Relaxed structures from a DFT study of interstitial H at the coincidence interface of NiAl(110) with bcc Ta(110)

They can include metastable forms and reference structures, such as a clean host or a free molecule. Learned potentials proposed many of the starting structures, and made any amorphous part.

A slab (Al48HNi48Ta36), relaxed in r2SCAN with the first 21 atoms held:
133
Lattice="8.5906 0 0 2.8635 8.0993 0 0 0 36.48" pbc="T T F"
Ta 1.503 1.775 13.38
Ta 4.367 1.775 13.38
Ta 7.23 1.775 13.38
Ta 3.086 4.408 13.448
Ta 5.95 4.408 13.448
Ta 8.814 4.408 13.448
Ta 4.67 7.041 13.38
Ta 7.533 7.041 13.38
Ta 10.397 7.041 13.38
Ni 1.654 0.359 15.676
Ni 4.518 0.359 15.676
Ni 7.381 0.359 15.676
Al 3.048 2.416 15.734
Al 5.911 2.416 15.734
Al 8.775 2.416 15.734
Ni 1.654 4.408 15.704
Ni 4.518 4.408 15.704
Ni 7.382 4.408 15.704
Al 3.125 6.4 15.734
Al 5.989 6.4 15.734
Al 8.852 6.4 15.734
H 9.22 2.082 5.434
Ta 3.141 0.333 6.513
Ta 0.24 0.364 6.472
Ta 5.968 0.36 6.505
Ta 2.116 3.035 6.472
Ta 4.97 3.056 6.496
Ta 7.834 3.064 6.509
Ta 4.03 5.749 6.502
Ta 6.895 5.764 6.499
Ta 9.784 5.783 6.515
Ta 1.193 1.703 8.736
Ta 4.054 1.706 8.739
Ta 6.917 1.709 8.746
Ta 3.084 4.405 8.737
Ta 5.943 4.412 8.735
Ta 8.812 4.41 8.73
Ta 4.98 7.109 8.736
Ta 7.851 7.108 8.744
Ta 10.715 7.11 8.753
Ta 2.162 3.076 11.049
Ta 5.025 3.078 11.05
Ta 7.891 3.079 11.046
Ta 4.007 5.739 11.048
Ta 9.731 5.736 11.047
Ta 0.224 0.36 11.098
Ta 3.088 0.358 11.096
Ta 5.953 0.361 11.1
Ta 6.871 5.739 11.054
Al 0.223 0.358 17.728
Al 3.086 0.358 17.728
Al 5.95 0.358 17.728
Ni 1.645 2.36 17.746
Ni 4.508 2.36 17.747
Ni 7.372 2.36 17.746
Al 3.086 4.408 17.749
Al 5.95 4.408 17.749
Al 8.813 4.408 17.749
Ni 4.528 6.456 17.746
Ni 7.392 6.456 17.746
Ni 10.255 6.456 17.746
Ni 1.655 0.359 19.766
Ni 4.518 0.359 19.766
Ni 7.382 0.359 19.766
Al 3.084 2.384 19.771
Al 5.947 2.384 19.771
Al 8.811 2.384 19.771
Ni 1.655 4.409 19.775
Ni 4.518 4.409 19.775
Ni 7.381 4.409 19.775
Al 3.089 6.433 19.771
Al 5.952 6.433 19.771
Al 8.816 6.433 19.771
Al 0.223 0.359 21.793
Al 3.086 0.359 21.793
Al 5.95 0.359 21.793
Ni 1.654 2.38 21.796
Ni 4.518 2.381 21.796
Ni 7.381 2.381 21.796
Al 3.086 4.409 21.798
Al 5.95 4.409 21.798
Al 8.813 4.409 21.798
Ni 4.518 6.438 21.795
Ni 7.382 6.438 21.795
Ni 10.246 6.438 21.795
Ni 1.654 0.36 23.816
Ni 4.518 0.359 23.816
Ni 7.381 0.36 23.816
Al 3.086 2.385 23.823
Al 5.949 2.385 23.823
Al 8.813 2.385 23.823
Ni 1.654 4.409 23.824
Ni 4.518 4.409 23.824
Ni 7.381 4.409 23.824
Al 3.086 6.434 23.823
Al 5.95 6.434 23.823
Al 8.813 6.434 23.823
Al 0.223 0.36 25.84
Al 3.086 0.36 25.839
Al 5.95 0.36 25.84
Al 3.086 4.409 25.843
Al 5.95 4.409 25.843
Al 8.813 4.409 25.843
Ni 1.654 2.384 25.86
Ni 4.518 2.384 25.86
Ni 7.381 2.384 25.86
Ni 4.518 6.434 25.86
Ni 7.381 6.434 25.86
Ni 10.245 6.434 25.86
Ni 1.654 0.36 27.851
Ni 4.518 0.36 27.851
Ni 7.381 0.36 27.851
Al 3.086 2.384 27.878
Al 5.949 2.384 27.878
Al 8.813 2.384 27.878
Ni 1.654 4.41 27.855
Ni 4.518 4.41 27.855
Ni 7.381 4.41 27.855
Al 3.086 6.435 27.878
Al 5.95 6.435 27.878
Al 8.813 6.435 27.878
Ni 1.654 2.385 29.791
Ni 4.518 2.385 29.791
Ni 7.381 2.385 29.791
Ni 4.518 6.434 29.791
Ni 7.381 6.434 29.791
Ni 10.245 6.434 29.791
Al 0.222 0.36 29.973
Al 3.086 0.36 29.973
Al 5.949 0.36 29.973
Al 3.086 4.41 29.974
Al 5.949 4.41 29.974
Al 8.813 4.41 29.974

A slab (Al48HNi48Ta36), relaxed in r2SCAN with the first 21 atoms held:
133
Lattice="8.5906 0 0 2.8635 8.0993 0 0 0 36.48" pbc="T T F"
Ta 1.503 1.775 13.38
Ta 4.367 1.775 13.38
Ta 7.23 1.775 13.38
Ta 3.086 4.408 13.448
Ta 5.95 4.408 13.448
Ta 8.814 4.408 13.448
Ta 4.67 7.041 13.38
Ta 7.533 7.041 13.38
Ta 10.397 7.041 13.38
Ni 1.654 0.359 15.676
Ni 4.518 0.359 15.676
Ni 7.381 0.359 15.676
Al 3.048 2.416 15.734
Al 5.911 2.416 15.734
Al 8.775 2.416 15.734
Ni 1.654 4.408 15.704
Ni 4.518 4.408 15.704
Ni 7.382 4.408 15.704
Al 3.125 6.4 15.734
Al 5.989 6.4 15.734
Al 8.852 6.4 15.734
Ta 0.224 0.358 6.505
Ta 3.087 0.358 6.505
Ta 5.95 0.358 6.505
Ta 2.131 3.046 6.504
Ta 4.994 3.047 6.504
Ta 7.858 3.047 6.504
Ta 4.043 5.768 6.504
Ta 6.907 5.769 6.504
Ta 9.77 5.769 6.504
Ta 1.19 1.705 8.745
Ta 4.054 1.705 8.745
Ta 6.917 1.705 8.745
Ta 3.087 4.408 8.727
Ta 5.95 4.408 8.727
Ta 8.814 4.408 8.727
Ta 4.983 7.111 8.745
Ta 7.847 7.111 8.745
Ta 10.711 7.111 8.745
Ta 2.167 3.079 11.049
Ta 5.031 3.079 11.049
Ta 7.894 3.079 11.049
Ta 4.006 5.737 11.049
Ta 6.87 5.737 11.049
Ta 9.733 5.737 11.049
Ta 0.223 0.358 11.101
Ta 3.087 0.358 11.101
Ta 5.95 0.358 11.101
Al 0.223 0.358 17.729
Al 3.086 0.359 17.729
Al 5.95 0.358 17.729
Ni 1.645 2.36 17.747
Ni 4.508 2.361 17.747
Ni 7.372 2.361 17.747
Ni 4.528 6.456 17.746
Ni 7.391 6.456 17.747
Ni 10.255 6.455 17.746
Al 3.087 4.408 17.75
Al 5.95 4.408 17.75
Al 8.814 4.408 17.75
Ni 1.654 0.36 19.767
Ni 4.518 0.358 19.768
Ni 7.382 0.358 19.767
Al 3.083 2.384 19.772
Al 5.947 2.384 19.772
Al 8.811 2.384 19.773
Ni 1.654 4.409 19.776
Ni 4.518 4.409 19.777
Ni 7.382 4.407 19.776
Al 3.089 6.433 19.772
Al 5.952 6.433 19.772
Al 8.816 6.432 19.772
Al 0.223 0.359 21.795
Al 3.086 0.358 21.794
Al 5.95 0.359 21.794
Ni 1.655 2.379 21.799
Ni 4.518 2.379 21.799
Ni 7.381 2.38 21.799
Al 3.086 4.409 21.8
Al 5.95 4.409 21.8
Al 8.813 4.408 21.8
Ni 4.518 6.438 21.797
Ni 7.383 6.436 21.797
Ni 10.245 6.437 21.799
Ni 1.657 0.356 23.819
Ni 4.519 0.36 23.815
Ni 7.379 0.362 23.816
Al 3.089 2.384 23.825
Al 5.946 2.385 23.825
Al 8.814 2.385 23.826
Ni 1.657 4.407 23.826
Ni 4.517 4.408 23.825
Ni 7.38 4.411 23.828
Al 3.085 6.433 23.825
Al 5.95 6.433 23.824
Al 8.815 6.433 23.825
Al 0.221 0.359 25.838
Al 3.087 0.359 25.846
Al 5.95 0.36 25.847
Al 8.814 4.408 25.845
Ni 1.665 2.384 25.853
Ni 4.518 2.384 25.87
Ni 7.371 2.383 25.852
Al 3.086 4.407 25.852
Al 5.949 4.408 25.852
Ni 4.517 6.435 25.858
Ni 7.383 6.434 25.856
Ni 10.245 6.434 25.861
Al 8.813 2.382 27.835
Ni 1.645 0.364 27.863
Ni 4.514 0.361 27.857
Ni 7.394 0.361 27.867
Al 3.081 2.384 27.901
Al 5.955 2.38 27.901
Ni 1.644 4.401 27.877
Ni 4.522 4.405 27.866
Ni 7.388 4.396 27.87
Al 3.089 6.419 27.872
Al 5.951 6.432 27.873
Al 8.809 6.443 27.874
Ni 1.575 2.391 29.825
Ni 4.518 2.381 29.808
Ni 7.461 2.387 29.825
Ni 4.53 6.422 29.793
Ni 7.368 6.445 29.793
Ni 10.247 6.436 29.791
Al 0.229 0.295 29.95
Al 3.085 0.365 29.969
Al 5.947 0.361 29.967
Al 3.087 4.402 29.976
Al 5.953 4.4 29.976
Al 8.808 4.473 29.955
H 8.814 2.11 30.779

A slab (Al48HNi48Ta36), relaxed in r2SCAN with the first 21 atoms held:
133
Lattice="8.5906 0 0 2.8635 8.0993 0 0 0 36.48" pbc="T T F"
Ta 1.503 1.775 13.38
Ta 4.367 1.775 13.38
Ta 7.23 1.775 13.38
Ta 3.086 4.408 13.448
Ta 5.95 4.408 13.448
Ta 8.814 4.408 13.448
Ta 4.67 7.041 13.38
Ta 7.533 7.041 13.38
Ta 10.397 7.041 13.38
Ni 1.654 0.359 15.676
Ni 4.518 0.359 15.676
Ni 7.381 0.359 15.676
Al 3.048 2.416 15.734
Al 5.911 2.416 15.734
Al 8.775 2.416 15.734
Ni 1.654 4.408 15.704
Ni 4.518 4.408 15.704
Ni 7.382 4.408 15.704
Al 3.125 6.4 15.734
Al 5.989 6.4 15.734
Al 8.852 6.4 15.734
Ta 0.223 0.358 6.505
Ta 3.086 0.358 6.505
Ta 5.95 0.358 6.505
Ta 2.13 3.047 6.504
Ta 4.994 3.047 6.504
Ta 7.857 3.047 6.504
Ta 4.043 5.769 6.504
Ta 6.906 5.769 6.504
Ta 9.77 5.769 6.504
Ta 1.19 1.705 8.745
Ta 4.053 1.705 8.745
Ta 6.917 1.705 8.745
Ta 3.087 4.408 8.727
Ta 5.95 4.408 8.726
Ta 8.813 4.408 8.727
Ta 4.983 7.111 8.745
Ta 7.846 7.111 8.745
Ta 10.71 7.111 8.745
Ta 2.167 3.079 11.049
Ta 5.03 3.079 11.049
Ta 7.894 3.079 11.049
Ta 4.006 5.737 11.049
Ta 6.87 5.737 11.049
Ta 9.733 5.737 11.049
Ta 0.223 0.358 11.101
Ta 3.086 0.358 11.101
Ta 5.95 0.358 11.101
Al 0.223 0.358 17.728
Al 3.087 0.358 17.728
Al 5.95 0.358 17.729
Ni 1.645 2.36 17.745
Ni 4.508 2.36 17.745
Ni 7.372 2.36 17.745
Al 3.086 4.407 17.749
Al 5.95 4.407 17.749
Al 8.814 4.407 17.75
Ni 4.528 6.455 17.746
Ni 7.392 6.454 17.746
Ni 10.255 6.455 17.746
Ni 1.655 0.356 19.765
Ni 4.518 0.358 19.765
Ni 7.382 0.357 19.767
Al 3.084 2.382 19.771
Al 5.947 2.383 19.771
Al 8.811 2.382 19.771
Ni 1.655 4.407 19.776
Ni 4.519 4.406 19.774
Ni 7.382 4.408 19.775
Al 3.09 6.431 19.771
Al 5.953 6.431 19.772
Al 8.816 6.431 19.771
Al 0.224 0.357 21.792
Al 3.087 0.356 21.793
Al 5.95 0.357 21.792
Ni 1.655 2.376 21.795
Ni 4.518 2.377 21.797
Ni 7.381 2.379 21.795
Al 3.087 4.406 21.798
Al 5.95 4.407 21.799
Al 8.814 4.406 21.798
Ni 4.518 6.435 21.797
Ni 7.383 6.435 21.798
Ni 10.246 6.435 21.797
Ni 1.653 0.358 23.817
Ni 4.522 0.352 23.813
Ni 7.382 0.355 23.813
Al 3.088 2.381 23.823
Al 5.949 2.381 23.823
Al 8.814 2.381 23.821
Ni 1.656 4.406 23.823
Ni 4.516 4.407 23.824
Ni 7.384 4.403 23.826
Al 3.084 6.43 23.823
Al 5.95 6.429 23.824
Al 8.818 6.429 23.823
Al 0.223 0.355 25.843
Al 3.088 0.355 25.836
Al 5.95 0.354 25.844
Al 3.087 4.406 25.849
Al 5.95 4.405 25.843
Al 8.815 4.405 25.849
Ni 7.393 6.43 25.849
Ni 1.656 2.378 25.855
Ni 4.519 2.379 25.857
Ni 7.381 2.38 25.852
Ni 4.508 6.429 25.85
Ni 10.246 6.43 25.867
Al 5.951 6.431 27.831
Ni 1.665 0.349 27.86
Ni 4.505 0.352 27.865
Ni 7.386 0.352 27.854
Al 3.084 2.394 27.869
Al 5.955 2.37 27.87
Al 8.813 2.381 27.87
Ni 1.651 4.408 27.863
Ni 4.53 4.413 27.874
Ni 7.376 4.418 27.867
Al 3.092 6.429 27.898
Al 8.809 6.434 27.897
Ni 1.643 2.392 29.788
Ni 4.516 2.377 29.787
Ni 7.396 2.369 29.789
Ni 4.6 6.422 29.822
Ni 7.302 6.427 29.821
Ni 10.245 6.432 29.805
Al 3.08 0.42 29.949
Al 0.226 0.349 29.965
Al 5.953 0.353 29.964
Al 5.957 4.339 29.952
Al 3.086 4.411 29.973
Al 8.81 4.414 29.973
H 5.951 6.694 30.779

A slab (Al48HNi48Ta36), relaxed in r2SCAN with the first 21 atoms held:
133
Lattice="8.5906 0 0 2.8635 8.0993 0 0 0 36.48" pbc="T T F"
Ta 1.503 1.775 13.38
Ta 4.367 1.775 13.38
Ta 7.23 1.775 13.38
Ta 3.086 4.408 13.448
Ta 5.95 4.408 13.448
Ta 8.814 4.408 13.448
Ta 4.67 7.041 13.38
Ta 7.533 7.041 13.38
Ta 10.397 7.041 13.38
Ni 1.654 0.359 15.676
Ni 4.518 0.359 15.676
Ni 7.381 0.359 15.676
Al 3.048 2.416 15.734
Al 5.911 2.416 15.734
Al 8.775 2.416 15.734
Ni 1.654 4.408 15.704
Ni 4.518 4.408 15.704
Ni 7.382 4.408 15.704
Al 3.125 6.4 15.734
Al 5.989 6.4 15.734
Al 8.852 6.4 15.734
Ta 0.223 0.358 6.505
Ta 3.086 0.358 6.505
Ta 5.95 0.358 6.505
Ta 2.13 3.047 6.504
Ta 4.994 3.047 6.504
Ta 7.857 3.047 6.504
Ta 4.043 5.769 6.504
Ta 6.906 5.769 6.504
Ta 9.77 5.769 6.504
Ta 1.19 1.705 8.745
Ta 4.053 1.705 8.745
Ta 6.917 1.705 8.745
Ta 3.086 4.408 8.726
Ta 5.95 4.408 8.727
Ta 8.814 4.408 8.726
Ta 4.983 7.111 8.745
Ta 7.846 7.111 8.745
Ta 10.71 7.111 8.745
Ta 2.167 3.079 11.049
Ta 5.03 3.079 11.049
Ta 7.894 3.079 11.049
Ta 4.006 5.737 11.049
Ta 6.869 5.737 11.049
Ta 9.733 5.737 11.049
Ta 0.223 0.358 11.101
Ta 3.086 0.358 11.101
Ta 5.95 0.358 11.101
Al 0.223 0.36 17.728
Al 3.087 0.36 17.728
Al 5.95 0.36 17.728
Ni 1.645 2.362 17.746
Ni 4.508 2.361 17.745
Ni 7.372 2.362 17.746
Al 3.087 4.41 17.75
Al 5.95 4.41 17.75
Al 8.813 4.41 17.749
Ni 4.528 6.457 17.746
Ni 7.392 6.457 17.746
Ni 10.255 6.457 17.747
Ni 1.655 0.363 19.765
Ni 4.519 0.361 19.764
Ni 7.381 0.362 19.765
Al 3.084 2.388 19.771
Al 5.947 2.388 19.77
Al 8.811 2.387 19.771
Ni 1.655 4.411 19.774
Ni 4.518 4.413 19.777
Ni 7.382 4.41 19.776
Al 3.09 6.436 19.772
Al 5.953 6.436 19.772
Al 8.816 6.435 19.771
Al 0.222 0.364 21.79
Al 3.088 0.363 21.792
Al 5.949 0.364 21.792
Ni 1.654 2.384 21.795
Ni 4.519 2.386 21.795
Ni 7.381 2.385 21.795
Al 3.086 4.413 21.799
Al 5.95 4.414 21.801
Al 8.815 4.413 21.799
Ni 4.519 6.444 21.798
Ni 7.384 6.442 21.796
Ni 10.245 6.442 21.796
Ni 1.653 0.358 23.808
Ni 4.52 0.366 23.815
Ni 7.382 0.368 23.811
Al 3.086 2.389 23.82
Al 5.95 2.392 23.823
Al 8.815 2.389 23.823
Ni 1.655 4.413 23.829
Ni 4.514 4.415 23.827
Ni 7.386 4.414 23.827
Al 3.084 6.438 23.822
Al 5.952 6.437 23.824
Al 8.815 6.439 23.824
Al 0.226 0.366 25.837
Al 3.086 0.363 25.834
Al 5.949 0.365 25.839
Al 5.95 4.414 25.84
Ni 1.66 2.386 25.852
Ni 4.51 2.39 25.856
Ni 7.386 2.388 25.858
Al 3.08 4.417 25.855
Al 8.821 4.417 25.854
Ni 4.513 6.439 25.855
Ni 7.387 6.437 25.861
Ni 10.246 6.444 25.857
Ni 7.385 0.378 27.847
Ni 1.663 0.366 27.851
Ni 4.508 0.365 27.854
Al 3.082 2.397 27.881
Al 5.944 2.393 27.865
Al 8.825 2.4 27.868
Ni 4.521 4.415 27.857
Ni 7.378 4.415 27.856
Ni 1.657 4.452 27.902
Al 5.949 6.438 27.861
Al 3.09 6.451 27.883
Al 8.812 6.451 27.884
Ni 1.65 2.385 29.801
Ni 4.524 2.377 29.794
Ni 7.381 2.389 29.762
Ni 4.55 6.431 29.78
Ni 7.35 6.434 29.781
Ni 10.247 6.433 29.846
Al 5.951 0.365 29.95
Al 0.225 0.367 29.951
Al 3.084 0.365 29.989
Al 3.101 4.398 29.973
Al 5.95 4.401 29.981
Al 8.8 4.403 29.97
H 10.255 7.427 31.027
